Relaxed structures: Bi(0001) on MoN(0001) (δ-MoN structure)

The metal film is strained to fit the substrate, and the learned potential PET-MAD placed it. DFT then relaxed the substrate's upper half and the film's two nearest planes, with the rest of the film rigid.

The substrate's slab alone (64 Mo and 64 N atoms), relaxed in r2SCAN+rVV10:
128
Lattice="11.4469 0 0 -5.7234 9.9133 0 0 0 34.0118" pbc="T T F"
N 1.433 0.835 5.507
N 4.284 0.833 5.5
N 7.156 0.835 5.507
N 10.008 0.833 5.5
N 2.853 3.297 5.509
N 8.576 3.297 5.509
N -1.429 5.792 5.507
N 1.422 5.79 5.5
N 4.294 5.792 5.507
N 7.146 5.79 5.5
N -0.009 8.253 5.509
N 5.715 8.253 5.509
Mo 2.859 0.045 6.609
Mo 8.582 0.045 6.609
Mo 1.474 2.451 6.612
Mo 4.248 2.454 6.607
Mo 7.197 2.451 6.612
Mo 9.972 2.454 6.607
Mo -0.003 5.002 6.609
Mo 5.72 5.002 6.609
Mo -1.388 7.408 6.612
Mo 1.387 7.411 6.607
Mo 4.335 7.408 6.612
Mo 7.11 7.411 6.607
Mo 5.722 0 6.669
Mo 11.445 0 6.669
Mo 2.86 4.957 6.669
Mo 8.584 4.957 6.669
N 0.003 3.298 7.914
N 5.727 3.298 7.914
N -2.859 8.255 7.914
N 2.865 8.255 7.914
N 1.44 0.82 8.093
N 4.271 0.84 8.061
N 7.164 0.82 8.093
N 9.994 0.84 8.061
N 2.863 3.303 8.106
N 8.586 3.303 8.106
N -1.422 5.777 8.093
N 1.409 5.797 8.061
N 4.302 5.777 8.093
N 7.133 5.797 8.061
N 0.001 8.26 8.106
N 5.724 8.26 8.106
Mo 1.321 2.517 9.449
Mo 7.044 2.517 9.449
Mo -1.541 7.473 9.449
Mo 4.182 7.473 9.449
Mo 5.654 0.058 9.484
Mo 11.377 0.058 9.484
Mo -1.311 2.506 9.453
Mo 4.413 2.506 9.453
Mo 0.048 4.83 9.457
Mo 5.772 4.83 9.457
Mo 2.792 5.015 9.484
Mo 8.515 5.015 9.484
Mo -4.173 7.462 9.453
Mo 1.551 7.462 9.453
Mo -2.813 9.787 9.457
Mo 2.91 9.787 9.457
N 2.862 1.652 10.747
N 8.585 1.652 10.747
N 0 6.609 10.747
N 5.723 6.609 10.747
N 0 1.651 10.925
N 5.723 1.651 10.925
N -1.432 4.131 10.925
N 1.432 4.131 10.925
N 4.292 4.131 10.925
N 7.155 4.131 10.925
N -2.862 6.608 10.925
N 2.862 6.608 10.925
N -4.293 9.088 10.925
N -1.43 9.088 10.925
N 1.43 9.088 10.925
N 4.293 9.088 10.925
Mo 2.843 0.135 12.288
Mo 8.567 0.135 12.288
Mo 1.479 2.418 12.268
Mo 4.227 2.41 12.273
Mo 7.202 2.418 12.268
Mo 9.95 2.41 12.273
Mo -2.834 4.944 12.286
Mo 2.889 4.944 12.286
Mo -0.018 5.091 12.288
Mo 5.705 5.091 12.288
Mo -1.383 7.374 12.268
Mo 1.365 7.367 12.273
Mo 4.341 7.374 12.268
Mo 7.088 7.367 12.273
Mo -5.696 9.9 12.286
Mo 0.027 9.9 12.286
N 4.307 0.839 13.703
N 10.031 0.839 13.703
N -0.009 3.325 13.673
N 5.715 3.325 13.673
N 1.445 5.795 13.703
N 7.169 5.795 13.703
N -2.871 8.281 13.673
N 2.853 8.281 13.673
N 1.425 0.839 13.761
N 7.149 0.839 13.761
N -1.436 5.796 13.761
N 4.287 5.796 13.761
Mo 1.454 2.534 14.991
Mo 7.177 2.534 14.991
Mo -1.408 7.49 14.991
Mo 4.315 7.49 14.991
Mo 2.899 0.019 15.077
Mo 8.623 0.019 15.077
Mo -0.02 0.053 15.108
Mo 5.704 0.053 15.108
Mo -1.427 2.472 15.075
Mo 4.296 2.472 15.075
Mo -2.881 5.009 15.108
Mo 0.038 4.976 15.077
Mo 2.842 5.009 15.108
Mo 5.761 4.976 15.077
Mo -4.289 7.429 15.075
Mo 1.434 7.429 15.075
N 2.855 3.319 16.066
N 8.579 3.319 16.066
N -0.007 8.276 16.066
N 5.717 8.276 16.066
N 4.299 0.86 16.213
N 10.022 0.86 16.213
N 1.437 5.816 16.213
N 7.16 5.816 16.213

The strained film alone (42 Bi atoms), relaxed in r2SCAN+rVV10:
42
Lattice="11.4469 0 0 -5.7234 9.9133 0 0 0 34.0118" pbc="T T F"
Bi 2.38 0.078 18.129
Bi 6.468 1.494 18.129
Bi -0.891 2.911 18.129
Bi 3.198 4.327 18.129
Bi 7.286 5.743 18.129
Bi -0.073 7.159 18.129
Bi 4.015 8.575 18.129
Bi -0.073 0.55 19.823
Bi 4.015 1.966 19.823
Bi 8.103 3.382 19.823
Bi 0.745 4.799 19.823
Bi 4.833 6.215 19.823
Bi -2.526 7.631 19.823
Bi 1.562 9.047 19.823
Bi 8.925 1.023 22.519
Bi 1.566 2.439 22.519
Bi 5.655 3.855 22.519
Bi -1.704 5.272 22.519
Bi 2.384 6.688 22.519
Bi 6.472 8.104 22.519
Bi -0.886 9.52 22.519
Bi 2.384 0.079 24.132
Bi 6.472 1.495 24.132
Bi -0.886 2.911 24.132
Bi 3.202 4.328 24.132
Bi 7.29 5.744 24.132
Bi -0.069 7.16 24.132
Bi 4.019 8.576 24.132
Bi -0.069 0.551 26.53
Bi 4.019 1.967 26.53
Bi 8.108 3.383 26.53
Bi 0.749 4.8 26.53
Bi 4.837 6.216 26.53
Bi -2.522 7.632 26.53
Bi 1.566 9.048 26.53
Bi 8.925 1.023 28.143
Bi 1.566 2.439 28.143
Bi 5.655 3.855 28.143
Bi -1.704 5.272 28.143
Bi 2.384 6.688 28.143
Bi 6.472 8.104 28.143
Bi -0.886 9.52 28.143
